Relaxed crystal structures

Rh3InN (Pm-3m), relaxed in r2SCAN:
{"group": "Pm-3m", "cell": {"a": 4.088}, "sites": [["Rh", "3c", 0, 0.5, 0.5], ["In", "1a", 0, 0, 0], ["N", "1b", 0.5, 0.5, 0.5]]}
